Relaxed structures: Ama2 Sr2GeSe4(010) on F-43m LiAlGe(110)

1 cell of Sr2GeSe4(010) on 3 of LiAlGe(110), with [001] along [1-1-2]; the film is strained by +0.1% and −2.0% in the plane and +1.0% along its normal. The learned potential PET-MAD placed the film on the substrate, for up to three pairs of terminations. DFT then relaxed up to 6 Å on each side of the interface, with the rest of the substrate held and the rest of the film rigid, and the same atoms of each slab alone.

The interface (33 Al, 41 Ge, 33 Li, 32 Se and 16 Sr atoms), relaxed in r2SCAN+rVV10:
155
Lattice="4.2082 5.9513 0 -8.4164 5.9513 0 0 0 57.6" pbc="T T F"
Li -4.209 5.789 7.248
Li -0.001 5.789 7.248
Li -4.209 11.741 7.248
Ge -6.313 7.388 7.47
Ge -2.105 7.388 7.47
Ge 2.103 7.388 7.47
Al -0.001 2.587 8.029
Al -4.209 8.538 8.029
Al 0 8.538 8.029
Al -6.312 6.014 9.614
Al -2.104 6.014 9.614
Al 2.105 6.014 9.614
Li -2.104 3.006 9.714
Li 2.104 3.006 9.714
Ge -4.208 4.513 9.655
Ge 0.001 4.513 9.655
Li -2.104 8.957 9.714
Ge -4.208 10.464 9.655
Al 0 2.965 11.772
Li -4.208 5.945 11.781
Li 0.001 5.945 11.781
Ge -6.312 7.429 11.799
Ge -2.104 7.429 11.799
Ge 2.104 7.429 11.799
Al -4.208 8.917 11.772
Al 0 8.917 11.772
Li -4.208 11.896 11.781
Li -2.104 2.976 13.882
Li 2.104 2.976 13.882
Ge -4.208 4.463 13.882
Ge 0 4.463 13.882
Al -6.312 5.951 13.882
Al -2.104 5.951 13.882
Al 2.104 5.951 13.882
Li -2.104 8.927 13.882
Ge -4.208 10.415 13.882
Li 0 0 15.986
Ge -2.104 1.488 15.986
Al -4.208 2.976 15.986
Al 0 2.976 15.986
Li -4.208 5.951 15.986
Li 0 5.951 15.986
Ge -6.312 7.439 15.986
Ge -2.104 7.439 15.986
Al -4.208 8.927 15.986
Li -2.104 2.976 18.09
Li 2.104 2.976 18.09
Ge -4.208 4.463 18.09
Ge 0 4.463 18.09
Al -6.312 5.951 18.09
Al -2.104 5.951 18.09
Al 2.104 5.951 18.09
Li -2.104 8.927 18.09
Ge -4.208 10.415 18.09
Li 0 0 20.194
Ge -2.104 1.488 20.194
Al -4.208 2.976 20.194
Al 0 2.976 20.194
Li -4.208 5.951 20.194
Li 0 5.951 20.194
Ge -6.312 7.439 20.194
Ge -2.104 7.439 20.194
Al -4.208 8.927 20.194
Li -2.104 2.976 22.298
Li 2.104 2.976 22.298
Ge -4.208 4.463 22.298
Ge 0 4.463 22.298
Al -6.312 5.951 22.298
Al -2.104 5.951 22.298
Al 2.104 5.951 22.298
Li -2.104 8.927 22.298
Ge -4.208 10.415 22.298
Li -0.016 0.011 24.371
Al -0.01 2.989 24.442
Li -4.193 5.946 24.413
Li -0.011 5.922 24.439
Ge -6.322 7.424 24.369
Ge -2.093 7.425 24.428
Ge 2.097 7.433 24.373
Al -4.205 8.889 24.374
Al 0.007 8.92 24.407
Ge -4.24 10.384 26.427
Li 2.028 2.939 26.467
Li -2.053 3.003 26.452
Ge -4.193 4.487 26.544
Al -6.318 5.944 26.458
Al 2.085 5.965 26.464
Li -2.117 8.945 26.527
Al -2.066 6.015 26.619
Ge 0.006 4.531 26.667
Li -0.085 0.09 28.309
Al 0.082 8.625 28.364
Al -4.362 8.757 28.372
Ge 2.139 7.384 28.53
Al 0.003 2.801 28.559
Li -4.052 5.968 28.622
Ge -6.348 7.297 28.6
Ge -2.122 7.516 28.797
Sr -6.326 4.534 30.206
Li 1.03 5.75 30.16
Se -5.107 10.503 30.354
Se -3.434 3.978 30.529
Se -0.027 3.435 31.336
Sr -2.312 6.419 31.805
Ge -6.14 9.082 31.991
Se -5.597 6.797 32.337
Ge -4.2 3.113 32.667
Se 0.682 6.804 32.68
Sr -0.321 0.677 32.776
Se -2.324 9.253 32.998
Se 2.761 4.161 34.097
Se -3.133 4.491 34.277
Sr -0.078 4.667 35.08
Sr -4.463 7.506 35.12
Se 0.863 1.691 35.764
Se -1.569 7.16 35.844
Sr -4.247 3.406 37.069
Se 1.766 6.315 37.343
Ge -0.091 0.316 37.428
Se -3.491 10.004 37.35
Se -1.39 4.051 38.035
Se -4.546 6.317 38.041
Ge -2.195 6.266 37.957
Sr 2.067 3.404 38.312
Se 0.533 1.211 39.542
Se -1.242 7.645 39.618
Sr 1.85 7.543 40.357
Sr -2.355 10.519 40.36
Se 2.967 4.667 41.096
Se -3.673 4.184 41.176
Sr -2.143 6.382 42.402
Se -0.338 3.34 42.675
Se -5.595 7.029 42.683
Ge 2.013 3.291 42.761
Ge -4.3 3.291 43.289
Se 0.714 7.027 43.368
Se -2.442 9.293 43.374
Sr -0.037 0.428 43.644
Se 2.637 4.187 44.875
Se -3.346 4.67 44.951
Sr -4.318 7.614 45.648
Sr -0.263 4.512 45.687
Se 0.878 1.621 46.464
Se -1.401 7.175 46.483
Sr -4.581 3.722 47.718
Se -3.475 9.906 47.825
Se 1.8 6.043 48.015
Ge -0.044 0.163 48.106
Se -1.463 4.168 48.686
Ge -2.067 6.489 48.659
Se -4.415 6.515 48.77
Sr 2.163 3.071 48.867
Se 0.534 0.91 50.294
Se -1.094 7.87 50.269
Sr -2.301 1.85 50.381

The strained slab of Ama2 Sr2GeSe4(010) alone (8 Ge, 32 Se and 16 Sr atoms), relaxed in r2SCAN+rVV10:
56
Lattice="4.2082 5.9513 0 -8.4164 5.9513 0 0 0 33.6" pbc="T T F"
Sr -6.543 4.8 6.762
Se -3.719 3.848 6.856
Se 3.078 4.849 6.867
Sr -2.119 6.039 8.272
Se -0.265 3.522 8.375
Ge 2.087 3.492 8.5
Se -5.714 7.119 8.475
Ge -4.311 3.11 9.045
Se -2.468 9.011 9.148
Se 0.668 6.893 9.31
Sr -0.423 0.713 9.399
Se 2.741 4.19 10.674
Se -3.388 4.579 10.686
Sr -0.183 4.616 11.502
Sr -4.537 7.465 11.473
Se 0.796 1.671 12.203
Se -1.636 7.139 12.283
Sr -4.314 3.386 13.508
Se 1.699 6.295 13.782
Se -3.558 9.984 13.789
Ge -0.158 0.295 13.867
Ge -2.263 6.246 14.396
Se -1.457 4.031 14.475
Se -4.613 6.297 14.481
Sr 2 3.384 14.751
Se 0.466 1.19 15.981
Se -1.309 7.625 16.057
Sr 1.783 7.523 16.796
Sr -2.423 10.499 16.8
Se 2.9 4.647 17.536
Se -3.74 4.164 17.616
Sr -2.21 6.362 18.841
Se -0.405 3.319 19.115
Se -5.662 7.008 19.122
Ge 1.946 3.271 19.2
Ge -4.367 3.27 19.729
Se 0.647 7.006 19.808
Se -2.509 9.273 19.814
Sr -0.104 0.408 20.084
Se 2.57 4.166 21.314
Se -3.413 4.649 21.39
Sr -0.33 4.491 22.126
Sr -4.385 7.594 22.087
Se 0.811 1.601 22.904
Se -1.468 7.154 22.922
Sr -4.648 3.702 24.158
Se -3.543 9.885 24.264
Ge -0.112 0.142 24.545
Se 1.733 6.023 24.454
Se -1.53 4.148 25.125
Ge -2.135 6.468 25.099
Se -4.482 6.494 25.21
Sr 2.096 3.051 25.306
Se 0.467 0.89 26.733
Se -1.161 7.85 26.708
Sr -2.368 1.83 26.821
